Relaxed surfaces of Ba3Al6Si2O16 (C2)

Miller indices refer to the conventional cell with roughly a = 18.2 Å, b = 9.0 Å, c = 5.2 Å, beta = 106.2°. A slab's termination, or an adsorbate's site, needn't be the most stable one. Unless it was free, the lattice is the bulk crystal's, which may come from another functional.

A (100) slab (12 Al, 6 Ba, 32 O and 4 Si atoms), relaxed in PBEsol with the first 27 atoms held:
54
Lattice="5.1466 0 0 0 8.9671 0 0 0 31.9431" pbc="T T F"
O 0.051 3.121 12.478
Ba 2.624 4.471 12.478
O 2.624 8.369 12.478
Si 2.687 7.881 14.035
O 3.642 6.54 14.078
Al 0.055 3.127 14.215
O 0.777 4.714 14.591
O 3.494 3.129 14.655
O 1.22 7.525 14.65
O 3.3 0.131 14.931
Al 0.033 6.256 14.917
O 0.956 1.924 15.112
Al 2.675 1.739 15.328
O 4.754 6.324 16.615
Ba 2.513 4.641 16.79
Ba 0.111 0.158 16.88
O 3.017 1.841 17.055
Al 5.096 6.222 18.343
O 1.668 6.407 18.558
O 4.471 4.615 18.74
Al 2.591 1.773 18.754
O 1.404 3.042 19.02
O 4.277 7.612 19.015
O 1.847 0.231 19.08
Al 2.57 7.61 19.455
O 4.129 2.056 19.593
Si 5.084 3.398 19.636
O 2.134 1.881 7.898
Ba 0.188 0.159 8.173
O 0.591 6.41 8.272
Ba 2.488 4.654 8.376
Al 2.601 1.729 9.568
O 4.326 1.867 9.853
Al 0.086 6.264 9.939
O 1.965 0.125 10.048
O 4.511 4.682 10.254
O 4.027 7.493 10.307
O 1.797 3.114 10.351
Al 0.062 3.099 10.735
O 1.609 6.511 10.875
Si 2.567 7.858 10.927
O 0.089 3.917 21.177
O 2.561 7.56 21.191
Ba 5.087 8.899 21.228
Si 5.127 3.422 22.731
O 0.875 2.049 22.873
Al 2.466 7.553 22.947
O 3.589 3.066 23.059
O 3.108 0.216 23.234
Al 2.528 1.778 23.202
O 0.753 7.489 23.292
O 0.512 4.573 23.721
Al 4.979 6.143 23.741
O 3.327 6.367 23.848

A (11-1) slab (18 Al, 9 Ba, 48 O and 6 Si atoms), relaxed in PBEsol with the first 27 atoms held:
81
Lattice="10.1204 0 0 -4.8651 8.9038 0 0 0 28.2453" pbc="T T F"
Ba 1.288 2.227 12.364
Ba 0.034 8.764 12.374
O 8.861 1.06 12.503
O 3.975 2.496 12.461
Ba 7.647 4.34 12.523
O 0.563 6.185 12.529
O -3.409 7.144 12.677
Al 4.022 3.457 13.938
O 2.528 4.343 13.923
Al 1.028 5.22 13.914
Si 8.541 0.449 13.999
O -0.179 3.916 14.076
O 5.553 4.286 14.126
Si -3.731 7.823 14.123
O 2.213 8.637 14.068
O 2.003 0.31 14.284
O 4.817 8.224 14.304
O 8.535 1.659 15.091
O -0.304 8.564 15.154
O -3.346 6.725 15.265
O 3.823 2.393 15.357
O 1.073 6.178 15.393
Al 1.314 7.909 15.409
Al 3.235 0.758 15.481
Al -0.957 3.252 15.487
Al 6.249 5.055 15.525
O 7.776 4.248 15.882
Ba -1.558 6.345 8.067
O -1.164 3.823 8.175
O 5.9 5.221 8.222
O 2.646 8.161 8.176
O -2.349 8.711 8.248
Ba 5.171 8.823 8.161
Ba 6.678 2.746 8.298
O 1.237 2.087 9.338
Al 2.722 1.1 9.404
Al -0.271 2.993 9.424
Si 2.374 7.249 9.463
O 4.236 2.022 9.59
Si 5.154 5.678 9.589
O 3.555 6.058 9.553
O 0.925 6.441 9.563
O 8.716 1.62 9.713
O 5.864 7.106 10.038
O 5.423 4.477 10.708
O -1.589 6.355 10.755
O 2.367 8.223 10.828
O -0.15 3.964 10.924
Al 0.069 5.707 10.913
O 2.552 0.266 11.034
Al 7.836 0.948 11.041
Al 4.902 2.807 10.994
Al -2.886 7.521 11.036
O 6.472 2.033 11.379
Ba 6.204 2.118 16.253
Ba 2.465 4.269 16.739
Ba -1.249 6.62 16.812
O 5.292 4.564 16.909
O 0.007 3.138 16.964
O 2.754 0.346 17.128
O 1.756 8.328 17.158
O 3.552 6.169 18.056
O 8.222 1.721 18.196
Si -0.412 2.332 18.344
Al 5.117 5.494 18.427
Al 2.147 7.029 18.495
Si 2.243 0.897 18.579
O 0.632 1.106 18.584
O 0.793 5.871 18.561
Al 6.997 0.607 18.743
O 6.571 6.458 18.665
O 5.586 1.597 18.774
O 2.906 2.374 18.876
Al 4.526 2.778 19.324
O -0.317 3.391 19.584
O 4.91 4.348 19.74
Al -0.195 5.075 19.71
O -2.213 8.737 19.742
O 2.294 8.176 19.769
Al -2.528 7.064 19.864
O -1.343 6.033 20.503

A (010) slab (18 Al, 9 Ba, 48 O and 6 Si atoms), relaxed in PBEsol with the first 27 atoms held:
81
Lattice="5.1466 0 0 0.102 17.4308 0 0 0 27.743" pbc="T T F"
Al 2.591 2.439 12.418
Al 2.675 5.865 12.384
Al 2.574 11.566 12.384
Al 2.658 14.992 12.418
O 3.017 4.138 12.486
O 2.232 13.293 12.486
O 0.956 6.081 12.569
O 4.292 11.35 12.569
O 4.129 1.6 12.701
O 1.119 15.831 12.701
O 1.404 2.173 13.687
O 3.844 15.258 13.687
O 3.494 6.537 13.774
Al 0.055 6.978 13.772
O 0.051 8.715 13.766
Al 5.194 10.453 13.772
O 1.754 10.893 13.774
Si 5.084 1.557 14.043
Si 0.165 15.873 14.043
O 0 0 14.531
Ba 2.624 8.715 15.116
O 4.471 2.453 15.26
Ba 2.513 4.403 15.286
Ba 2.736 13.028 15.286
O 0.778 14.978 15.26
O 0.777 6.602 15.359
O 4.471 10.829 15.359
O 1.723 2.523 7.968
O 3.526 14.908 7.968
Al 0.182 3.102 8.302
Al 5.067 14.329 8.302
O 3.169 7.199 8.374
O 2.079 10.232 8.374
O 4.897 4.703 8.598
O 0.352 12.728 8.598
Al 4.469 6.284 9.064
Al 0.78 11.147 9.064
Al 2.603 1.725 9.24
Al 2.646 15.706 9.24
O 2.573 0 9.32
O 4.32 2.108 9.259
O 0.928 15.323 9.259
O 0.74 7.024 9.672
Si 2.298 7.324 9.74
Si 2.951 10.107 9.74
O 4.509 10.407 9.672
O 2.624 8.715 10.526
O 3.192 6.175 10.641
O 2.057 11.255 10.641
Ba 0 0 10.657
O 1.888 2.141 10.837
O 3.36 15.29 10.837
Ba 0.132 4.06 11.352
Ba 5.116 13.371 11.352
O 1.675 2.562 16.906
Al 5.1 2.847 16.907
O 4.81 4.585 16.867
Al 5.145 6.31 16.912
Al 0.104 11.121 16.912
O 0.438 12.846 16.867
Al 0.149 14.584 16.907
O 3.574 14.868 16.906
O 3.598 7.16 17.042
O 1.651 10.27 17.042
O 1.212 6.599 18.129
O 4.036 10.832 18.129
O 4.205 2.196 18.229
O 1.044 15.235 18.229
Al 2.483 1.781 18.325
Al 2.766 15.65 18.325
O 2.573 0 18.361
Si 2.741 7.127 18.504
Si 2.508 10.304 18.504
O 2.624 8.715 18.965
Ba 0 0 19.487
O 3.395 6.067 19.507
O 1.854 11.364 19.507
O 1.565 2.288 19.719
Ba 0.455 4.507 19.693
Ba 4.793 12.923 19.693
O 3.683 15.143 19.719

A (021) slab (24 Al, 12 Ba, 64 O and 8 Si atoms), relaxed in PBEsol with the first 41 atoms held:
108
Lattice="10.1463 0 0 3.5215 11.9362 0 0 0 28.9316" pbc="T T F"
O 5.293 7.602 12.038
Al 12.651 11.092 12.068
O 9.504 7.853 12.161
O 11.301 9.971 12.245
O 8.548 10.661 12.186
O 3.908 10.12 12.443
Si 10.307 6.467 12.547
Ba 6.434 1.058 12.841
O 3.678 1.511 12.752
Al 9.701 9.502 12.787
Si 7.664 4.892 13.048
O 9.201 5.433 13.158
O 8.952 0.4 13.273
O 2.864 4.214 13.458
Ba 6.147 11.105 13.592
O 7.591 3.409 13.72
O 11.455 6.719 13.676
Al 5.502 7.201 13.721
O 6.599 5.833 13.845
Al 2.858 2.529 13.935
O 1.364 1.701 14.252
Al 2.522 5.646 14.389
O 3.963 6.663 14.363
O 9.726 9.586 14.542
Al 10.021 0.867 14.579
Ba 12.636 9.042 14.595
O 5.95 8.564 14.767
Al 7.798 2.855 15.389
O 3.962 11.302 15.359
O 3.695 2.425 15.507
O 8.173 11.552 15.482
O 6.448 1.734 15.567
O 9.202 1.883 15.764
Si 8.976 10.166 15.868
Al 4.849 1.265 16.108
O 2.347 5.211 16.074
Ba 5.103 4.758 16.162
Si 6.333 8.591 16.369
O 7.87 9.132 16.48
O 7.621 4.1 16.595
O 11.679 7.913 16.779
O 4.246 6.147 7.577
O 2.971 3.123 8.095
O 8.1 0.388 8.191
Ba 5.781 1.358 8.176
Al 4.067 4.571 8.361
O 11.752 7.248 8.705
Al 3.394 7.108 8.764
O 10.51 1.72 8.921
O 5.7 3.99 8.868
O 10.89 4.266 8.946
Si 1.592 2.889 9.084
Si 8.991 1.136 9.337
Ba 11.326 9.73 9.298
O 8.817 9.61 9.549
Al 11.521 5.729 9.592
O 3.173 5.48 9.719
O 3.912 8.472 9.749
O 7.938 2.333 9.882
O 4.29 0.417 10.039
Al 6.704 3.515 10.264
Ba 7.613 7.572 10.268
O 2.341 2.602 10.519
Al 7.839 10.667 10.544
O 12.644 11.894 10.503
O 6.294 9.849 10.847
Al 3.803 1.8 11.019
O 5.378 2.699 11.12
O 10.9 5.921 11.178
Al 4.742 9.084 11.185
O 7.187 4.81 11.442
Ba 4.376 5.097 11.761
Ba 1.234 2.88 16.878
O 10.106 10.415 17.014
Al 4.192 10.934 17.04
O 6.184 7.123 17.063
O 5.319 9.597 17.167
Al 11.611 6.215 17.285
O 10.214 5.197 17.44
O 12.772 10.353 17.574
Ba 7.858 0.702 17.696
Al 11.344 9.335 17.714
O 4.92 1.387 17.886
Al 8.653 4.632 17.939
O 0.988 0.439 18.04
O 5.142 5.175 18.682
Al 6.354 6.464 18.732
O 9.015 3.044 18.751
O 2.393 6.093 18.832
O 3.178 3.177 18.912
Al 3.523 4.858 19.012
O 7.926 5.779 19.042
Si 4.078 1.815 19.22
O 11.1 9.16 19.428
Ba 3.879 8.703 19.558
Si 1.418 0.348 19.663
O 3.043 0.666 19.698
O 6.033 7.574 20.019
Al 9.353 2.425 20.294
O 4.54 10.882 20.272
O 10.505 11.88 20.254
O 0.681 1.617 20.433
O 5.124 2.16 20.437
Al 10.201 10.183 20.466
Al 6.631 1.5 20.852
Ba 8.156 7.399 21.14
O 8.011 2.356 21.36
O 9.161 9.482 21.56
